Relaxed crystal structures

NaLiGa4 (Immm), relaxed in r2SCAN+rVV10:
{"group": "Immm", "cell": {"a": 4.284, "b": 6.7, "c": 7.661}, "sites": [["Na", "2a", 0, 0, 0], ["Li", "2d", 0.5, 0, 0.5], ["Ga", "8l", 0, 0.2108, 0.3346]]}

Li2Co2Ga3 (I4/mmm), relaxed in r2SCAN+rVV10:
{"group": "I4/mmm", "cell": {"a": 2.85, "c": 22.796}, "sites": [["Ga", "2a", 0, 0, 0], ["Co", "4e", 0.5, 0.5, 0.0629], ["Ga", "4e", 0, 0, 0.1267], ["Li", "4e", 0.5, 0.5, 0.2031]]}

Li2Co2Ga3 (I4/mmm), relaxed in PBEsol:
{"group": "I4/mmm", "cell": {"a": 2.802, "c": 23.23}, "sites": [["Ga", "2a", 0, 0, 0], ["Co", "4e", 0.5, 0.5, 0.0626], ["Ga", "4e", 0, 0, 0.1272], ["Li", "4e", 0.5, 0.5, 0.2036]]}

NaLiNi3Ga5 (P4/nmm), relaxed in r2SCAN+rVV10:
{"group": "P4/nmm", "origin": 1, "cell": {"a": 4.059, "c": 16.656}, "sites": [["Ga", "2a", 0, 0, 0], ["Ni", "2c", 0, 0.5, 0.0889], ["Li", "2c", 0, 0.5, 0.9122], ["Ga", "4f", 0, 0, 0.1798], ["Ni", "2c", 0, 0.5, 0.2598], ["Ni", "2c", 0, 0.5, 0.7359], ["Ga", "4f", 0, 0, 0.3554], ["Na", "2c", 0, 0.5, 0.5009]]}

NaLi2Co4Ga5 (P4/nmm), relaxed in r2SCAN+rVV10:
{"group": "P4/nmm", "origin": 1, "cell": {"a": 4.001, "c": 23.062}, "sites": [["Ga", "2c", 0, 0.5, 0], ["Co", "4f", 0, 0, 0.062], ["Ga", "2c", 0, 0.5, 0.1248], ["Ga", "2c", 0, 0.5, 0.8753], ["Co", "4f", 0, 0, 0.1869], ["Ga", "2c", 0, 0.5, 0.2515], ["Ga", "2c", 0, 0.5, 0.7492], ["Li", "4f", 0, 0, 0.3285], ["Na", "2c", 0, 0.5, 0.4466]]}

NaLi2Ti4Ga5 (P4/nmm), relaxed in r2SCAN+rVV10:
{"group": "P4/nmm", "origin": 1, "cell": {"a": 3.949, "c": 27.439}, "sites": [["Ga", "2c", 0, 0.5, 0], ["Ti", "4f", 0, 0, 0.0721], ["Ga", "2c", 0, 0.5, 0.1433], ["Ga", "2c", 0, 0.5, 0.8567], ["Ti", "4f", 0, 0, 0.2146], ["Ga", "2c", 0, 0.5, 0.2866], ["Ga", "2c", 0, 0.5, 0.714], ["Li", "4f", 0, 0, 0.3528], ["Na", "2c", 0, 0.5, 0.4531]]}

NaLi2Ti2Ga3 (P4/nmm), no spin, relaxed in r2SCAN+rVV10:
{"group": "P4/nmm", "origin": 1, "cell": {"a": 3.953, "c": 19.566}, "sites": [["Ga", "2c", 0, 0.5, 0], ["Ti", "4f", 0, 0, 0.0994], ["Ga", "2c", 0, 0.5, 0.2008], ["Ga", "2c", 0, 0.5, 0.8], ["Li", "4f", 0, 0, 0.2938], ["Na", "2c", 0, 0.5, 0.4346]]}

NaLi2Ti8Ga9 (P4/nmm), relaxed in r2SCAN+rVV10:
{"group": "P4/nmm", "origin": 1, "cell": {"a": 3.945, "c": 43.192}, "sites": [["Ga", "2c", 0, 0.5, 0], ["Ti", "4f", 0, 0, 0.0455], ["Ga", "2c", 0, 0.5, 0.0912], ["Ga", "2c", 0, 0.5, 0.9088], ["Ti", "4f", 0, 0, 0.1368], ["Ga", "2c", 0, 0.5, 0.1824], ["Ga", "2c", 0, 0.5, 0.8176], ["Ti", "4f", 0, 0, 0.2282], ["Ga", "2c", 0, 0.5, 0.2735], ["Ga", "2c", 0, 0.5, 0.7265], ["Ti", "4f", 0, 0, 0.3187], ["Ga", "2c", 0, 0.5, 0.3646], ["Ga", "2c", 0, 0.5, 0.6358], ["Li", "4f", 0, 0, 0.4067], ["Na", "2c", 0, 0.5, 0.4704]]}

NaLi2Ti4Nb4Ga9 (P4/nmm), relaxed in r2SCAN+rVV10:
{"group": "P4/nmm", "origin": 1, "cell": {"a": 3.979, "c": 43.402}, "sites": [["Ga", "2c", 0, 0.5, 0], ["Nb", "4f", 0, 0, 0.0473], ["Ga", "2c", 0, 0.5, 0.0942], ["Ga", "2c", 0, 0.5, 0.9058], ["Ti", "4f", 0, 0, 0.1389], ["Ga", "2c", 0, 0.5, 0.184], ["Ga", "2c", 0, 0.5, 0.816], ["Nb", "4f", 0, 0, 0.2309], ["Ga", "2c", 0, 0.5, 0.2779], ["Ga", "2c", 0, 0.5, 0.7221], ["Ti", "4f", 0, 0, 0.3229], ["Ga", "2c", 0, 0.5, 0.3678], ["Ga", "2c", 0, 0.5, 0.6326], ["Li", "4f", 0, 0, 0.4093], ["Na", "2c", 0, 0.5, 0.4716]]}

NaLi2Ti8Ga7Al2 (P4/nmm), relaxed in r2SCAN+rVV10:
{"group": "P4/nmm", "origin": 1, "cell": {"a": 3.951, "c": 43.424}, "sites": [["Ga", "2c", 0, 0.5, 0], ["Ti", "4f", 0, 0, 0.0453], ["Ga", "2c", 0, 0.5, 0.0905], ["Ga", "2c", 0, 0.5, 0.9095], ["Ti", "4f", 0, 0, 0.1357], ["Al", "2c", 0, 0.5, 0.1829], ["Al", "2c", 0, 0.5, 0.8171], ["Ti", "4f", 0, 0, 0.23], ["Ga", "2c", 0, 0.5, 0.275], ["Ga", "2c", 0, 0.5, 0.725], ["Ti", "4f", 0, 0, 0.3198], ["Ga", "2c", 0, 0.5, 0.3655], ["Ga", "2c", 0, 0.5, 0.6349], ["Li", "4f", 0, 0, 0.4073], ["Na", "2c", 0, 0.5, 0.4707]]}

NaLi4Ti4Ga6 (P4/mmm), no spin, relaxed in r2SCAN+rVV10:
{"group": "P4/mmm", "cell": {"a": 3.967, "c": 16.953}, "sites": [["Ga", "1a", 0, 0, 0], ["Ga", "1c", 0.5, 0.5, 0], ["Ti", "4i", 0, 0.5, 0.1142], ["Ga", "2g", 0, 0, 0.2304], ["Ga", "2h", 0.5, 0.5, 0.2296], ["Li", "4i", 0, 0.5, 0.336], ["Na", "1b", 0, 0, 0.5]]}

KLi4Ti4Ga6 (P4/mmm), no spin, relaxed in r2SCAN+rVV10:
{"group": "P4/mmm", "cell": {"a": 3.981, "c": 17.999}, "sites": [["Ga", "1a", 0, 0, 0], ["Ga", "1c", 0.5, 0.5, 0], ["Ti", "4i", 0, 0.5, 0.1077], ["Ga", "2g", 0, 0, 0.2162], ["Ga", "2h", 0.5, 0.5, 0.2156], ["Li", "4i", 0, 0.5, 0.3153], ["K", "1b", 0, 0, 0.5]]}

RbLi4Ti16Ga14Al4 (P4/mmm), relaxed in r2SCAN+rVV10:
{"group": "P4/mmm", "cell": {"a": 3.96, "c": 42.231}, "sites": [["Ga", "1a", 0, 0, 0], ["Ga", "1c", 0.5, 0.5, 0], ["Ti", "4i", 0, 0.5, 0.0465], ["Ga", "2g", 0, 0, 0.0929], ["Ga", "2h", 0.5, 0.5, 0.0929], ["Ti", "4i", 0, 0.5, 0.1393], ["Al", "2g", 0, 0, 0.1876], ["Al", "2h", 0.5, 0.5, 0.1876], ["Ti", "4i", 0, 0.5, 0.2359], ["Ga", "2g", 0, 0, 0.2822], ["Ga", "2h", 0.5, 0.5, 0.2822], ["Ti", "4i", 0, 0.5, 0.3284], ["Ga", "2g", 0, 0, 0.3748], ["Ga", "2h", 0.5, 0.5, 0.3746], ["Li", "4i", 0, 0.5, 0.4173], ["Rb", "1b", 0, 0, 0.5]]}

NaLi2Ti8Ga7Al2 (Cmcm), relaxed in r2SCAN+rVV10:
{"group": "Cmcm", "cell": {"a": 3.958, "b": 170.677, "c": 3.957}, "sites": [["Li", "4c", 0, 0.0067, 0.25], ["Li", "4c", 0, 0.4933, 0.25], ["Li", "4c", 0, 0.2133, 0.25], ["Li", "4c", 0, 0.2867, 0.25], ["Ti", "4c", 0, 0.0286, 0.25], ["Ti", "4c", 0, 0.4714, 0.25], ["Ti", "4c", 0, 0.0515, 0.25], ["Ti", "4c", 0, 0.4485, 0.25], ["Ti", "4c", 0, 0.0754, 0.25], ["Ti", "4c", 0, 0.4246, 0.25], ["Ti", "4c", 0, 0.0984, 0.25], ["Ti", "4c", 0, 0.4016, 0.25], ["Ti", "4c", 0, 0.1214, 0.25], ["Ti", "4c", 0, 0.3786, 0.25], ["Ti", "4c", 0, 0.1443, 0.25], ["Ti", "4c", 0, 0.3557, 0.25], ["Ti", "4c", 0, 0.1683, 0.25], ["Ti", "4c", 0, 0.3317, 0.25], ["Ti", "4c", 0, 0.1911, 0.25], ["Ti", "4c", 0, 0.3089, 0.25], ["Ga", "4c", 0, 0.9828, 0.25], ["Ga", "4c", 0, 0.5172, 0.25], ["Ga", "4c", 0, 0.9599, 0.25], ["Ga", "4c", 0, 0.5401, 0.25], ["Al", "4c", 0, 0.9365, 0.25], ["Al", "4c", 0, 0.5635, 0.25], ["Ga", "4c", 0, 0.9131, 0.25], ["Ga", "4c", 0, 0.5869, 0.25], ["Ga", "4c", 0, 0.8901, 0.25], ["Ga", "4c", 0, 0.6099, 0.25], ["Ga", "4c", 0, 0.8671, 0.25], ["Ga", "4c", 0, 0.6329, 0.25], ["Al", "4c", 0, 0.8437, 0.25], ["Al", "4c", 0, 0.6563, 0.25], ["Ga", "4c", 0, 0.8203, 0.25], ["Ga", "4c", 0, 0.6797, 0.25], ["Ga", "4c", 0, 0.7973, 0.25], ["Ga", "4c", 0, 0.7026, 0.25], ["Na", "4c", 0, 0.7707, 0.25], ["Na", "4c", 0, 0.7433, 0.25]]}
